Relaxed structures from a DFT study of these cases:
- Re (P63/mmc)
- pseudomorphic Re on Pt(111)

They can include metastable forms and reference structures, such as a clean host or a free molecule. Learned potentials proposed many of the starting structures, and made any amorphous part.

Whole layers (Pt8Re), relaxed in r2SCAN+rVV10 with the first 2 atoms held:
9
Lattice="2.7759 0 0 1.3879 2.404 0 0 0 37.9" pbc="T T F"
Pt 1.388 0.801 2
Pt 2.776 1.603 4.266
Pt 0 0 6.521
Pt 1.389 0.802 8.779
Pt 2.777 1.603 11.046
Pt 0.001 0.001 13.325
Pt 1.389 0.802 15.617
Pt 2.777 1.603 17.938
Re 0.002 0.001 20.047

Whole layers (Pt8Re, net moment 0.8 μB), relaxed in r2SCAN+rVV10 with the first 2 atoms held:
9
Lattice="2.7759 0 0 1.3879 2.404 0 0 0 37.9" pbc="T T F"
Pt 1.388 0.801 2
Pt 2.776 1.603 4.266
Pt 1.388 2.404 6.521
Pt 1.388 0.801 8.779
Pt 2.776 1.602 11.046
Pt 1.389 2.403 13.322
Pt 1.389 0.8 15.61
Pt 2.776 1.6 17.939
Re 1.389 0.799 20.06

Whole layers (Pt8Re), relaxed in PBEsol with the first 2 atoms held:
9
Lattice="2.7707 0 0 1.3854 2.3995 0 0 0 37.8295" pbc="T T F"
Pt 1.385 0.8 1.996
Pt 2.771 1.6 4.259
Pt 4.155 2.399 6.509
Pt 1.383 0.798 8.764
Pt 2.767 1.597 11.028
Pt 4.152 2.397 13.3
Pt 1.38 0.797 15.585
Pt 2.765 1.596 17.899
Re 4.151 2.396 20.007

Whole layers (Pt8Re), relaxed in rev-vdW-DF2 with the first 2 atoms held:
9
Lattice="2.7964 0 0 1.3982 2.4218 0 0 0 38.1801" pbc="T T F"
Pt 1.398 0.807 2.015
Pt 2.796 1.615 4.298
Pt 0 0 6.57
Pt 1.398 0.807 8.846
Pt 2.797 1.615 11.13
Pt 0 0 13.423
Pt 1.398 0.807 15.729
Pt 2.796 1.614 18.066
Re 0 0 20.184

Whole layers (Pt8Re), relaxed in RPBE with the first 2 atoms held:
9
Lattice="2.8235 0 0 1.4117 2.4452 0 0 0 38.5496" pbc="T T F"
Pt 1.412 0.815 2.034
Pt 2.823 1.63 4.34
Pt 0 0 6.631
Pt 1.412 0.815 8.928
Pt 2.824 1.631 11.234
Pt 0.001 0.001 13.551
Pt 1.414 0.816 15.882
Pt 2.827 1.632 18.244
Re 0.004 0.002 20.369

Whole layers (Pt8Re2), relaxed in r2SCAN+rVV10 with the first 2 atoms held:
10
Lattice="2.7759 0 0 1.3879 2.404 0 0 0 37.9" pbc="T T F"
Pt 1.388 0.801 2
Pt 2.776 1.603 4.266
Pt 0.001 0.001 6.521
Pt 1.39 0.804 8.779
Pt 2.779 1.607 11.044
Pt 0.004 0.005 13.314
Pt 1.392 0.807 15.597
Pt 2.78 1.608 17.909
Re 0.004 0.006 20.166
Re 1.392 0.807 22.242

Whole layers (Pt8Re2), relaxed in r2SCAN+rVV10 with the first 2 atoms held:
10
Lattice="2.7759 0 0 1.3879 2.404 0 0 0 37.9" pbc="T T F"
Pt 1.388 0.801 2
Pt 2.776 1.603 4.266
Pt 2.775 0.001 6.521
Pt 1.386 0.803 8.779
Pt 2.774 1.606 11.043
Pt 2.774 0.004 13.315
Pt 1.386 0.807 15.602
Pt 2.774 1.61 17.928
Re 2.774 0.008 20.135
Re 2.774 1.611 22.182

Whole layers (Pt8Re2), relaxed in PBEsol with the first 2 atoms held:
10
Lattice="2.7707 0 0 1.3854 2.3995 0 0 0 37.8295" pbc="T T F"
Pt 1.385 0.8 1.996
Pt 2.771 1.6 4.259
Pt 2.77 0.002 6.508
Pt 1.383 0.803 8.762
Pt 2.768 1.604 11.022
Pt 2.767 0.006 13.289
Pt 1.382 0.807 15.569
Pt 2.767 1.608 17.889
Re 2.767 0.008 20.096
Re 2.767 1.608 22.144

Whole layers (Pt8Re2), relaxed in rev-vdW-DF2 with the first 2 atoms held:
10
Lattice="2.7964 0 0 1.3982 2.4218 0 0 0 38.1801" pbc="T T F"
Pt 1.398 0.807 2.015
Pt 2.796 1.615 4.298
Pt 0.001 0.001 6.569
Pt 1.4 0.809 8.845
Pt 2.799 1.618 11.125
Pt 2.799 0.005 13.414
Pt 1.4 0.815 15.716
Pt 2.798 1.626 18.059
Re 2.797 0.013 20.276
Re 2.797 1.628 22.33

Whole layers (Pt8Re2), relaxed in RPBE with the first 2 atoms held:
10
Lattice="2.8235 0 0 1.4117 2.4452 0 0 0 38.5496" pbc="T T F"
Pt 1.412 0.815 2.034
Pt 2.823 1.63 4.34
Pt 2.822 0.002 6.631
Pt 1.41 0.818 8.927
Pt 2.821 1.635 11.229
Pt 2.82 0.005 13.54
Pt 1.408 0.82 15.865
Pt 2.82 1.635 18.235
Re 2.82 0.004 20.465
Re 2.82 1.634 22.524

Whole layers (Pt8Re3), relaxed in r2SCAN+rVV10 with the first 2 atoms held:
11
Lattice="2.7759 0 0 1.3879 2.404 0 0 0 37.9" pbc="T T F"
Pt 1.388 0.801 2
Pt 2.776 1.603 4.266
Pt 1.389 2.403 6.521
Pt 1.391 0.799 8.778
Pt 2.78 1.599 11.045
Pt 1.393 2.399 13.322
Pt 1.392 0.796 15.612
Pt 2.78 1.597 17.937
Re 1.392 2.398 20.08
Re 2.78 1.597 22.316
Re 1.392 2.398 24.42

Whole layers (Pt8Re3), relaxed in r2SCAN+rVV10 with the first 2 atoms held:
11
Lattice="2.7759 0 0 1.3879 2.404 0 0 0 37.9" pbc="T T F"
Pt 1.388 0.801 2
Pt 2.776 1.603 4.266
Pt 1.387 2.403 6.522
Pt 1.388 0.8 8.78
Pt 2.778 1.602 11.046
Pt 1.394 2.404 13.324
Pt 1.396 0.802 15.616
Pt 2.785 1.603 17.945
Re 0.008 0 20.084
Re 2.784 1.603 22.313
Re 1.396 0.801 24.433

Whole layers (Pt8Re3), relaxed in PBEsol with the first 2 atoms held:
11
Lattice="2.7707 0 0 1.3854 2.3995 0 0 0 37.8295" pbc="T T F"
Pt 1.385 0.8 1.996
Pt 2.771 1.6 4.259
Pt 1.387 2.399 6.508
Pt 1.388 0.798 8.762
Pt 2.774 1.597 11.024
Pt 1.39 2.397 13.295
Pt 1.39 0.797 15.579
Pt 2.775 1.596 17.898
Re 1.39 2.396 20.041
Re 2.775 1.597 22.273
Re 1.389 2.396 24.378

Whole layers (Pt8Re3), relaxed in rev-vdW-DF2 with the first 2 atoms held:
11
Lattice="2.7964 0 0 1.3982 2.4218 0 0 0 38.1801" pbc="T T F"
Pt 1.398 0.807 2.015
Pt 2.796 1.615 4.298
Pt 0.002 0 6.569
Pt 1.401 0.808 8.843
Pt 2.801 1.615 11.126
Pt 0.006 0 13.419
Pt 1.405 0.807 15.724
Pt 2.803 1.615 18.066
Re 0.007 0 20.219
Re 2.804 1.615 22.459
Re 0.007 0 24.57

Whole layers (Pt8Re3), relaxed in RPBE with the first 2 atoms held:
11
Lattice="2.8235 0 0 1.4117 2.4452 0 0 0 38.5496" pbc="T T F"
Pt 1.412 0.815 2.034
Pt 2.823 1.63 4.34
Pt 2.82 0.001 6.632
Pt 1.404 0.818 8.928
Pt 2.812 1.634 11.233
Pt 2.808 0.004 13.549
Pt 1.393 0.82 15.879
Pt 2.802 1.635 18.247
Re 2.801 0.005 20.411
Re 2.8 1.636 22.663
Re 2.8 0.006 24.779

Whole layers (Pt8Re), relaxed in r2SCAN+rVV10 with the first 2 atoms held:
9
Lattice="2.7759 0 0 1.3879 2.404 0 0 0 37.9" pbc="T T F"
Pt 1.388 0.801 2
Pt 2.776 1.603 4.266
Pt 0.003 0.002 6.52
Pt 1.396 0.806 8.779
Pt 2.788 1.61 11.054
Pt 0.013 0.008 13.343
Pt 1.402 0.81 15.668
Re 2.79 1.611 17.804
Pt 0.013 0.008 20.004

Whole layers (Pt8Re), relaxed in r2SCAN+rVV10 with the first 2 atoms held:
9
Lattice="2.7759 0 0 1.3879 2.404 0 0 0 37.9" pbc="T T F"
Pt 1.388 0.801 2
Pt 2.776 1.603 4.266
Pt 2.777 0.002 6.52
Pt 1.39 0.807 8.777
Pt 2.78 1.611 11.053
Pt 0.005 0.01 13.344
Pt 1.394 0.813 15.676
Re 2.782 1.614 17.79
Pt 1.394 0.813 19.958

Whole layers (Pt8Re), relaxed in PBEsol with the first 2 atoms held:
9
Lattice="2.7707 0 0 1.3854 2.3995 0 0 0 37.8295" pbc="T T F"
Pt 1.385 0.8 1.996
Pt 2.771 1.6 4.259
Pt 1.384 2.397 6.508
Pt 1.383 0.794 8.762
Pt 2.767 1.592 11.033
Pt 1.381 2.39 13.316
Pt 1.381 0.79 15.642
Re 2.766 1.591 17.757
Pt 1.381 0.79 19.921

Whole layers (Pt8Re), relaxed in rev-vdW-DF2 with the first 2 atoms held:
9
Lattice="2.7964 0 0 1.3982 2.4218 0 0 0 38.1801" pbc="T T F"
Pt 1.398 0.807 2.015
Pt 2.796 1.615 4.298
Pt 0.002 0.003 6.567
Pt 1.401 0.813 8.841
Pt 2.801 1.623 11.133
Pt 2.802 0.011 13.44
Pt 1.405 0.82 15.787
Re 2.804 1.628 17.911
Pt 1.406 0.821 20.086

Whole layers (Pt8Re), relaxed in RPBE with the first 2 atoms held:
9
Lattice="2.8235 0 0 1.4117 2.4452 0 0 0 38.5496" pbc="T T F"
Pt 1.412 0.815 2.034
Pt 2.823 1.63 4.34
Pt 0.001 0.002 6.63
Pt 1.413 0.818 8.926
Pt 2.826 1.635 11.241
Pt 0.004 0.006 13.573
Pt 1.416 0.823 15.948
Re 2.828 1.638 18.081
Pt 1.417 0.823 20.267
